Relaxed structures from a DFT study of interstitial B at the Σ9 (114)[1-10] symmetric tilt grain boundary in bcc W; one B atom per 0.21 nm² of boundary, pulled along its normal at 0 K with the lateral lattice held, 34-site bicrystal 4.5 Å across at its narrowest with boundaries 13 Å apart

They can include metastable forms, forms that only their symmetry keeps from distorting, and reference structures, such as a clean host or a free molecule. Many lattices were held, and may come from another functional. Learned potentials proposed many of the starting structures, and made any amorphous part.

A periodic cell (34 W atoms), relaxed in r2SCAN with the lattice held, which leaves a tensile stress of 0.0 GPa along z:
34
Lattice="4.4875 0 0 -2.2437 4.7597 0 0 0 26.1258" pbc="T T T"
W -1.124 2.416 0.059
W 1.117 4.516 0.368
W 1.119 1.89 1.456
W -1.124 4.046 2.126
W 3.363 1.349 2.874
W 1.119 3.485 3.617
W 1.119 0.821 4.38
W -1.125 2.949 5.107
W 3.363 0.307 5.857
W 1.119 2.423 6.613
W -1.125 4.537 7.361
W 3.362 1.902 8.097
W 1.119 4.028 8.838
W 1.118 1.359 9.608
W -1.126 3.496 10.371
W 3.362 0.783 11.045
W 1.118 2.959 11.761
W 3.362 2.346 13.122
W 1.122 0.247 13.427
W 1.119 2.873 14.519
W 3.363 0.717 15.189
W -1.124 3.414 15.937
W 1.12 1.277 16.679
W 1.119 3.942 17.442
W 3.363 1.814 18.17
W -1.124 4.456 18.92
W 1.12 2.34 19.675
W 3.364 0.226 20.424
W -1.124 2.861 21.16
W 1.12 0.735 21.9
W 1.12 3.404 22.67
W 3.364 1.267 23.433
W -1.123 3.979 24.107
W 1.121 1.804 24.823

A periodic cell (34 W atoms), relaxed in r2SCAN with the lattice held, which leaves a tensile stress of 11.7 GPa along z:
34
Lattice="4.4875 0 0 -2.2437 4.7597 0 0 0 26.9096" pbc="T T T"
W -1.123 2.411 0.053
W 1.12 4.519 0.49
W 1.121 1.885 1.506
W -1.123 4.036 2.214
W 3.365 1.357 2.975
W 1.12 3.484 3.738
W 1.121 0.827 4.516
W -1.123 2.955 5.264
W 3.364 0.313 6.029
W 1.12 2.431 6.802
W -1.124 4.544 7.567
W 3.363 1.911 8.319
W 1.119 4.039 9.081
W 1.119 1.375 9.866
W -1.126 3.499 10.659
W 3.361 0.803 11.332
W 1.118 2.965 12.093
W 3.361 2.345 13.508
W 1.118 0.236 13.945
W 1.117 2.871 14.961
W 3.361 0.72 15.669
W -1.126 3.399 16.43
W 1.118 1.272 17.193
W 1.117 3.929 17.971
W 3.361 1.801 18.719
W -1.126 4.443 19.483
W 1.118 2.325 20.256
W 3.362 0.212 21.022
W -1.125 2.845 21.774
W 1.119 0.717 22.536
W 1.119 3.381 23.321
W 3.364 1.257 24.114
W -1.123 3.953 24.787
W 1.12 1.791 25.548

A periodic cell (34 W atoms), relaxed in r2SCAN with the lattice held, which leaves a tensile stress of 21.4 GPa along z:
34
Lattice="4.4875 0 0 -2.2437 4.7597 0 0 0 27.6933" pbc="T T T"
W -1.121 2.402 0.049
W 1.122 4.528 0.598
W 1.122 1.885 1.56
W -1.122 4.034 2.302
W 3.365 1.37 3.078
W 1.121 3.492 3.86
W 1.121 0.843 4.653
W -1.123 2.97 5.421
W 3.364 0.331 6.201
W 1.12 2.45 6.992
W -1.124 4.563 7.772
W 3.363 1.931 8.543
W 1.119 4.061 9.323
W 1.119 1.4 10.125
W -1.126 3.517 10.939
W 3.361 0.84 11.622
W 1.118 2.996 12.424
W 3.361 2.368 13.896
W 1.119 0.242 14.445
W 1.118 2.885 15.406
W 3.362 0.735 16.149
W -1.125 3.399 16.926
W 1.119 1.277 17.707
W 1.119 3.925 18.5
W 3.363 1.799 19.268
W -1.124 4.438 20.048
W 1.12 2.319 20.839
W 3.364 0.205 21.619
W -1.123 2.838 22.39
W 1.121 0.707 23.169
W 1.121 3.368 23.972
W 3.366 1.252 24.785
W -1.121 3.93 25.469
W 1.122 1.774 26.271

A periodic cell (34 W atoms), relaxed in r2SCAN with the lattice held, which leaves a tensile stress of 28.9 GPa along z:
34
Lattice="4.4875 0 0 -2.2437 4.7597 0 0 0 28.4771" pbc="T T T"
W -1.118 2.373 0.044
W 1.122 4.537 0.72
W 1.124 1.883 1.615
W -1.12 4.033 2.393
W 3.367 1.379 3.184
W 1.122 3.502 3.988
W 1.122 0.862 4.79
W -1.122 2.986 5.578
W 3.365 0.351 6.374
W 1.121 2.47 7.183
W -1.123 4.587 7.976
W 3.364 1.954 8.764
W 1.12 4.087 9.558
W 1.119 1.428 10.382
W -1.125 3.542 11.205
W 3.362 0.883 11.904
W 1.119 3.039 12.748
W -1.126 2.399 14.283
W 1.121 0.236 14.959
W 1.12 2.889 15.853
W 3.364 0.739 16.631
W -1.123 3.393 17.423
W 1.121 1.27 18.226
W 1.121 3.91 19.029
W 3.366 1.785 19.816
W -1.121 4.421 20.612
W 1.123 2.301 21.421
W 3.367 0.184 22.215
W -1.12 2.817 23.003
W 1.124 0.684 23.797
W 1.124 3.343 24.621
W 3.369 1.229 25.444
W -1.118 3.888 26.143
W 1.125 1.732 26.987

A periodic cell (34 W atoms), relaxed in r2SCAN with the lattice held, which leaves a tensile stress of 33.6 GPa along z:
34
Lattice="4.4875 0 0 -2.2437 4.7597 0 0 0 29.2609" pbc="T T T"
W 3.373 2.33 0.043
W 1.126 4.589 0.907
W 1.127 1.906 1.665
W -1.117 4.05 2.502
W 3.371 1.401 3.299
W 1.126 3.528 4.133
W 1.127 0.9 4.929
W -1.117 3.022 5.737
W 3.37 0.392 6.545
W 1.126 2.512 7.375
W -1.118 4.634 8.175
W 3.369 2.002 8.978
W 1.125 4.14 9.783
W 1.125 1.481 10.631
W -1.119 3.6 11.452
W 3.368 0.955 12.161
W 1.125 3.126 13.051
W -1.12 2.438 14.674
W 1.125 0.178 15.537
W 1.124 2.861 16.296
W 3.368 0.717 17.133
W -1.119 3.365 17.93
W 1.125 1.238 18.764
W 1.125 3.866 19.56
W 3.369 1.744 20.368
W -1.118 4.374 21.177
W 1.126 2.254 22.006
W 3.37 0.132 22.806
W -1.117 2.764 23.609
W 1.127 0.627 24.414
W 1.127 3.285 25.262
W 3.372 1.167 26.083
W -1.115 3.812 26.792
W 1.128 1.641 27.682

A periodic cell (34 W atoms), relaxed in r2SCAN with the lattice held, which leaves a tensile stress of 34.3 GPa along z:
34
Lattice="4.4875 0 0 -2.2437 4.7597 0 0 0 29.6528" pbc="T T T"
W 3.372 2.317 0.056
W 1.124 4.646 1.042
W 1.126 1.942 1.685
W -1.117 4.071 2.578
W 3.37 1.424 3.368
W 1.126 3.55 4.218
W 1.127 0.929 5
W -1.118 3.05 5.82
W 3.37 0.422 6.628
W 1.126 2.542 7.466
W -1.118 4.667 8.264
W 3.37 2.037 9.073
W 1.125 4.176 9.879
W 1.126 1.515 10.738
W -1.118 3.637 11.554
W 3.369 0.99 12.255
W 1.125 3.191 13.162
W -1.119 2.454 14.891
W 1.129 0.113 15.895
W 1.127 2.821 16.515
W 3.371 0.697 17.42
W -1.116 3.344 18.209
W 1.128 1.219 19.06
W 1.127 3.839 19.84
W 3.371 1.719 20.662
W -1.116 4.347 21.469
W 1.128 2.228 22.308
W 3.372 0.102 23.103
W -1.116 2.732 23.914
W 1.128 0.593 24.72
W 1.128 3.254 25.579
W 3.372 1.131 26.394
W -1.116 3.776 27.1
W 1.128 1.582 28.005

A periodic cell (34 W atoms), relaxed in PBEsol with the lattice held, which leaves a tensile stress of 0.3 GPa along z:
34
Lattice="4.4637 0 0 -2.2319 4.7345 0 0 0 25.9875" pbc="T T T"
W -1.117 2.419 0.055
W 1.112 4.494 0.324
W 1.115 1.872 1.439
W -1.117 4.021 2.116
W 3.347 1.33 2.844
W 1.115 3.456 3.589
W 1.116 0.808 4.35
W -1.116 2.923 5.074
W 3.347 0.296 5.819
W 1.115 2.401 6.57
W -1.117 4.503 7.317
W 3.346 1.883 8.051
W 1.115 3.994 8.787
W 1.114 1.344 9.548
W -1.117 3.47 10.317
W 3.346 0.762 10.98
W 1.114 2.921 11.698
W 3.346 2.309 13.049
W 1.117 0.233 13.32
W 1.115 2.855 14.433
W 3.346 0.706 15.11
W -1.118 3.398 15.838
W 1.114 1.271 16.583
W 1.114 3.92 17.343
W 3.346 1.805 18.068
W -1.118 4.432 18.813
W 1.115 2.327 19.563
W 3.347 0.225 20.311
W -1.117 2.845 21.045
W 1.115 0.734 21.781
W 1.115 3.384 22.541
W 3.347 1.258 23.311
W -1.116 3.966 23.974
W 1.116 1.807 24.691

A periodic cell (34 W atoms), relaxed in PBEsol with the lattice held, which leaves a tensile stress of 12.1 GPa along z:
34
Lattice="4.4637 0 0 -2.2319 4.7345 0 0 0 26.7671" pbc="T T T"
W -1.123 2.418 0.049
W 1.108 4.503 0.457
W 1.109 1.875 1.489
W -1.122 4.018 2.201
W 3.342 1.347 2.946
W 1.11 3.462 3.71
W 1.11 0.821 4.485
W -1.122 2.936 5.23
W 3.341 0.31 5.991
W 1.108 2.416 6.76
W -1.124 4.517 7.524
W 3.339 1.898 8.274
W 1.107 4.012 9.033
W 1.107 1.364 9.807
W -1.125 3.475 10.606
W 3.338 0.786 11.27
W 1.106 2.933 12.031
W 3.338 2.312 13.433
W 1.107 0.227 13.84
W 1.106 2.856 14.872
W 3.337 0.713 15.584
W -1.127 3.384 16.33
W 1.105 1.269 17.093
W 1.105 3.91 17.869
W 3.337 1.795 18.614
W -1.126 4.422 19.374
W 1.106 2.316 20.143
W 3.338 0.214 20.907
W -1.125 2.833 21.657
W 1.107 0.72 22.416
W 1.107 3.367 23.191
W 3.34 1.256 23.989
W -1.123 3.945 24.653
W 1.109 1.798 25.414

A periodic cell (34 W atoms), relaxed in PBEsol with the lattice held, which leaves a tensile stress of 21.8 GPa along z:
34
Lattice="4.4637 0 0 -2.2319 4.7345 0 0 0 27.5467" pbc="T T T"
W -1.124 2.402 0.049
W 1.107 4.501 0.569
W 1.108 1.867 1.544
W -1.124 4.007 2.29
W 3.34 1.351 3.052
W 1.108 3.461 3.834
W 1.108 0.827 4.625
W -1.124 2.941 5.39
W 3.339 0.317 6.166
W 1.107 2.424 6.953
W -1.125 4.526 7.733
W 3.338 1.908 8.501
W 1.106 4.024 9.278
W 1.106 1.378 10.07
W -1.126 3.48 10.888
W 3.337 0.811 11.566
W 1.106 2.952 12.365
W 3.337 2.324 13.822
W 1.106 0.224 14.341
W 1.105 2.858 15.318
W 3.337 0.718 16.063
W -1.127 3.374 16.825
W 1.105 1.264 17.608
W 1.105 3.898 18.398
W 3.337 1.785 19.163
W -1.126 4.408 19.939
W 1.106 2.302 20.726
W 3.338 0.199 21.506
W -1.126 2.817 22.275
W 1.107 0.702 23.051
W 1.107 3.348 23.844
W 3.34 1.246 24.661
W -1.124 3.914 25.339
W 1.107 1.774 26.138

A periodic cell (34 W atoms), relaxed in PBEsol with the lattice held, which leaves a tensile stress of 29.3 GPa along z:
34
Lattice="4.4637 0 0 -2.2319 4.7345 0 0 0 28.3264" pbc="T T T"
W 3.339 2.37 0.04
W 1.106 4.502 0.681
W 1.106 1.86 1.595
W -1.126 3.999 2.374
W 3.338 1.355 3.153
W 1.106 3.464 3.956
W 1.106 0.837 4.757
W -1.126 2.95 5.542
W 3.337 0.329 6.334
W 1.105 2.436 7.139
W -1.128 4.541 7.932
W 3.336 1.922 8.72
W 1.104 4.041 9.51
W 1.104 1.396 10.324
W -1.129 3.495 11.152
W 3.335 0.847 11.849
W 1.104 2.986 12.685
W 3.335 2.349 14.204
W 1.105 0.218 14.845
W 1.104 2.86 15.759
W 3.336 0.721 16.537
W -1.128 3.365 17.316
W 1.105 1.256 18.119
W 1.104 3.882 18.92
W 3.336 1.77 19.706
W -1.126 4.391 20.498
W 1.106 2.284 21.302
W 3.338 0.178 22.095
W -1.126 2.797 22.883
W 1.107 0.678 23.673
W 1.107 3.323 24.487
W 3.339 1.224 25.315
W -1.124 3.872 26.012
W 1.107 1.733 26.848

A periodic cell (34 W atoms), relaxed in PBEsol with the lattice held, which leaves a tensile stress of 34.4 GPa along z:
34
Lattice="4.4637 0 0 -2.2319 4.7345 0 0 0 29.106" pbc="T T T"
W 3.343 2.336 0.036
W 1.109 4.54 0.84
W 1.109 1.879 1.649
W -1.122 4.013 2.472
W 3.341 1.376 3.264
W 1.109 3.488 4.091
W 1.109 0.871 4.893
W -1.123 2.981 5.699
W 3.34 0.363 6.504
W 1.108 2.471 7.328
W -1.124 4.58 8.129
W 3.339 1.961 8.935
W 1.107 4.083 9.736
W 1.107 1.437 10.573
W -1.125 3.539 11.401
W 3.339 0.908 12.115
W 1.107 3.055 12.992
W 3.338 2.385 14.588
W 1.108 0.183 15.389
W 1.108 2.843 16.201
W 3.34 0.709 17.024
W -1.124 3.346 17.815
W 1.109 1.234 18.643
W 1.108 3.851 19.445
W 3.341 1.741 20.251
W -1.123 4.359 21.056
W 1.109 2.251 21.879
W 3.342 0.142 22.681
W -1.122 2.761 23.487
W 1.11 0.639 24.288
W 1.11 3.284 25.126
W 3.343 1.183 25.952
W -1.121 3.814 26.667
W 1.111 1.666 27.544

A periodic cell (34 W atoms), relaxed in PBEsol with the lattice held, which leaves a tensile stress of 35.7 GPa along z:
34
Lattice="4.4637 0 0 -2.2319 4.7345 0 0 0 29.4958" pbc="T T T"
W 3.344 2.324 0.046
W 1.111 4.586 0.958
W 1.112 1.91 1.68
W -1.12 4.035 2.544
W 3.344 1.4 3.335
W 1.111 3.512 4.177
W 1.112 0.902 4.971
W -1.12 3.011 5.788
W 3.343 0.396 6.596
W 1.111 2.503 7.43
W -1.121 4.615 8.232
W 3.343 1.997 9.046
W 1.11 4.12 9.849
W 1.111 1.474 10.698
W -1.122 3.58 11.52
W 3.342 0.954 12.24
W 1.109 3.113 13.134
W -1.124 2.406 14.792
W 1.108 0.145 15.703
W 1.108 2.82 16.428
W 3.34 0.695 17.29
W -1.124 3.33 18.082
W 1.108 1.217 18.923
W 1.108 3.828 19.718
W 3.34 1.719 20.534
W -1.123 4.335 21.342
W 1.109 2.227 22.176
W 3.341 0.116 22.978
W -1.122 2.733 23.792
W 1.11 0.61 24.595
W 1.109 3.256 25.444
W 3.342 1.15 26.267
W -1.122 3.777 26.986
W 1.111 1.616 27.88

A periodic cell (34 W atoms), relaxed in PBEsol with the lattice held, which leaves a tensile stress of 35.9 GPa along z:
34
Lattice="4.4637 0 0 -2.2319 4.7345 0 0 0 29.6907" pbc="T T T"
W 3.346 2.322 0.055
W 1.11 4.62 1.026
W 1.111 1.934 1.692
W -1.121 4.05 2.582
W 3.343 1.416 3.373
W 1.111 3.529 4.219
W 1.111 0.922 5.008
W -1.121 3.03 5.83
W 3.342 0.415 6.637
W 1.11 2.523 7.474
W -1.122 4.635 8.275
W 3.342 2.018 9.091
W 1.109 4.142 9.894
W 1.11 1.495 10.748
W -1.123 3.604 11.568
W 3.341 0.976 12.285
W 1.109 3.148 13.183
W -1.125 2.417 14.902
W 1.111 0.115 15.88
W 1.11 2.803 16.538
W 3.342 0.688 17.433
W -1.122 3.322 18.223
W 1.11 1.21 19.069
W 1.11 3.816 19.858
W 3.342 1.708 20.68
W -1.121 4.323 21.487
W 1.11 2.216 22.325
W 3.343 0.103 23.125
W -1.121 2.72 23.942
W 1.112 0.597 24.744
W 1.111 3.244 25.599
W 3.344 1.135 26.419
W -1.121 3.763 27.136
W 1.112 1.592 28.034

A periodic cell (34 W atoms), relaxed in RPBE with the lattice held, which leaves a compressive stress of 0.2 GPa along z:
34
Lattice="4.5238 0 0 -2.2619 4.7982 0 0 0 26.3371" pbc="T T T"
W -1.132 2.442 0.057
W 1.128 4.553 0.366
W 1.129 1.897 1.463
W -1.132 4.072 2.146
W 3.391 1.348 2.89
W 1.13 3.502 3.643
W 1.13 0.818 4.412
W -1.132 2.961 5.145
W 3.391 0.299 5.9
W 1.129 2.432 6.66
W -1.133 4.562 7.416
W 3.39 1.908 8.158
W 1.128 4.048 8.904
W 1.128 1.36 9.677
W -1.134 3.514 10.453
W 3.389 0.774 11.125
W 1.127 2.963 11.852
W 3.39 2.345 13.225
W 1.13 0.234 13.536
W 1.128 2.89 14.632
W 3.39 0.716 15.315
W -1.134 3.44 16.059
W 1.128 1.285 16.811
W 1.128 3.969 17.581
W 3.39 1.825 18.313
W -1.134 4.488 19.069
W 1.129 2.355 19.829
W 3.391 0.224 20.584
W -1.133 2.879 21.327
W 1.129 0.739 22.072
W 1.129 3.427 22.846
W 3.392 1.273 23.622
W -1.132 4.013 24.294
W 1.13 1.824 25.021

A periodic cell (34 W atoms), relaxed in RPBE with the lattice held, which leaves a tensile stress of 10.6 GPa along z:
34
Lattice="4.5238 0 0 -2.2619 4.7982 0 0 0 27.1272" pbc="T T T"
W -1.134 2.442 0.053
W 1.128 4.563 0.485
W 1.128 1.897 1.514
W -1.134 4.066 2.233
W 3.39 1.36 2.992
W 1.128 3.504 3.765
W 1.128 0.827 4.55
W -1.134 2.97 5.303
W 3.389 0.308 6.074
W 1.127 2.443 6.852
W -1.135 4.572 7.625
W 3.388 1.918 8.384
W 1.126 4.06 9.152
W 1.126 1.375 9.94
W -1.137 3.515 10.745
W 3.387 0.793 11.419
W 1.125 2.97 12.19
W 3.386 2.344 13.616
W 1.126 0.222 14.05
W 1.125 2.889 15.077
W 3.386 0.72 15.797
W -1.137 3.426 16.556
W 1.125 1.282 17.329
W 1.125 3.959 18.113
W 3.386 1.816 18.867
W -1.137 4.478 19.638
W 1.125 2.343 20.416
W 3.387 0.214 21.189
W -1.136 2.868 21.948
W 1.126 0.726 22.716
W 1.126 3.411 23.504
W 3.389 1.27 24.309
W -1.134 3.993 24.984
W 1.127 1.816 25.753

A periodic cell (34 W atoms), relaxed in RPBE with the lattice held, which leaves a tensile stress of 19.5 GPa along z:
34
Lattice="4.5238 0 0 -2.2619 4.7982 0 0 0 27.9173" pbc="T T T"
W -1.13 2.425 0.047
W 1.129 4.565 0.591
W 1.131 1.891 1.566
W -1.13 4.058 2.318
W 3.393 1.366 3.095
W 1.131 3.505 3.886
W 1.131 0.835 4.686
W -1.131 2.977 5.46
W 3.392 0.317 6.246
W 1.13 2.452 7.043
W -1.133 4.582 7.831
W 3.391 1.928 8.609
W 1.129 4.072 9.394
W 1.129 1.389 10.202
W -1.134 3.521 11.026
W 3.39 0.817 11.713
W 1.129 2.988 12.523
W 3.39 2.354 14.006
W 1.131 0.213 14.55
W 1.13 2.888 15.524
W 3.392 0.721 16.276
W -1.132 3.412 17.053
W 1.13 1.273 17.844
W 1.13 3.944 18.644
W 3.392 1.802 19.418
W -1.131 4.461 20.204
W 1.131 2.327 21.001
W 3.394 0.196 21.79
W -1.13 2.851 22.568
W 1.132 0.706 23.352
W 1.132 3.389 24.16
W 3.395 1.258 24.985
W -1.128 3.962 25.672
W 1.133 1.791 26.482

A periodic cell (34 W atoms), relaxed in RPBE with the lattice held, which leaves a tensile stress of 26.3 GPa along z:
34
Lattice="4.5238 0 0 -2.2619 4.7982 0 0 0 28.7075" pbc="T T T"
W -1.13 2.4 0.046
W 1.13 4.579 0.717
W 1.131 1.894 1.624
W -1.131 4.06 2.411
W 3.392 1.38 3.204
W 1.13 3.517 4.017
W 1.13 0.855 4.826
W -1.132 2.995 5.621
W 3.391 0.338 6.423
W 1.129 2.473 7.238
W -1.133 4.606 8.04
W 3.39 1.951 8.837
W 1.128 4.098 9.635
W 1.128 1.416 10.466
W -1.135 3.544 11.298
W 3.388 0.859 12.003
W 1.127 3.03 12.853
W 3.388 2.381 14.4
W 1.128 0.202 15.071
W 1.127 2.886 15.978
W 3.389 0.72 16.765
W -1.134 3.401 17.558
W 1.128 1.263 18.37
W 1.128 3.925 19.18
W 3.391 1.785 19.975
W -1.132 4.442 20.777
W 1.13 2.307 21.592
W 3.392 0.174 22.393
W -1.131 2.829 23.19
W 1.131 0.682 23.989
W 1.131 3.364 24.819
W 3.394 1.236 25.652
W -1.129 3.921 26.356
W 1.132 1.75 27.206

A periodic cell (34 W atoms), relaxed in RPBE with the lattice held, which leaves a tensile stress of 30.5 GPa along z:
34
Lattice="4.5238 0 0 -2.2619 4.7982 0 0 0 29.4976" pbc="T T T"
W 3.391 2.367 0.046
W 1.127 4.635 0.897
W 1.128 1.923 1.676
W -1.134 4.082 2.519
W 3.39 1.408 3.318
W 1.127 3.547 4.159
W 1.127 0.896 4.964
W -1.135 3.034 5.781
W 3.389 0.381 6.593
W 1.126 2.516 7.429
W -1.136 4.654 8.237
W 3.388 2 9.051
W 1.126 4.151 9.859
W 1.126 1.467 10.714
W -1.136 3.6 11.544
W 3.388 0.929 12.261
W 1.125 3.115 13.154
W -1.138 2.421 14.795
W 1.126 0.153 15.649
W 1.125 2.864 16.425
W 3.387 0.705 17.268
W -1.137 3.38 18.068
W 1.126 1.24 18.91
W 1.125 3.89 19.714
W 3.388 1.753 20.531
W -1.136 4.406 21.344
W 1.127 2.271 22.179
W 3.389 0.134 22.987
W -1.135 2.788 23.801
W 1.127 0.637 24.609
W 1.127 3.321 25.465
W 3.39 1.188 26.294
W -1.134 3.859 27.012
W 1.129 1.674 27.904

A periodic cell (34 W atoms), relaxed in RPBE with the lattice held, which leaves a tensile stress of 31.2 GPa along z:
34
Lattice="4.5238 0 0 -2.2619 4.7982 0 0 0 29.8926" pbc="T T T"
W 3.393 2.352 0.066
W 1.126 4.691 1.043
W 1.128 1.958 1.702
W -1.134 4.101 2.602
W 3.39 1.428 3.398
W 1.128 3.567 4.253
W 1.128 0.924 5.045
W -1.134 3.059 5.874
W 3.39 0.409 6.686
W 1.128 2.543 7.531
W -1.134 4.683 8.336
W 3.389 2.03 9.157
W 1.127 4.182 9.965
W 1.128 1.496 10.832
W -1.135 3.634 11.655
W 3.39 0.962 12.37
W 1.127 3.171 13.277
W -1.134 2.436 15.013
W 1.13 0.097 15.99
W 1.129 2.829 16.648
W 3.391 0.687 17.548
W -1.133 3.36 18.344
W 1.13 1.221 19.199
W 1.129 3.864 19.991
W 3.392 1.729 20.82
W -1.132 4.379 21.633
W 1.13 2.245 22.478
W 3.392 0.105 23.283
W -1.132 2.758 24.103
W 1.131 0.606 24.912
W 1.13 3.291 25.778
W 3.393 1.153 26.601
W -1.132 3.825 27.317
W 1.131 1.616 28.223
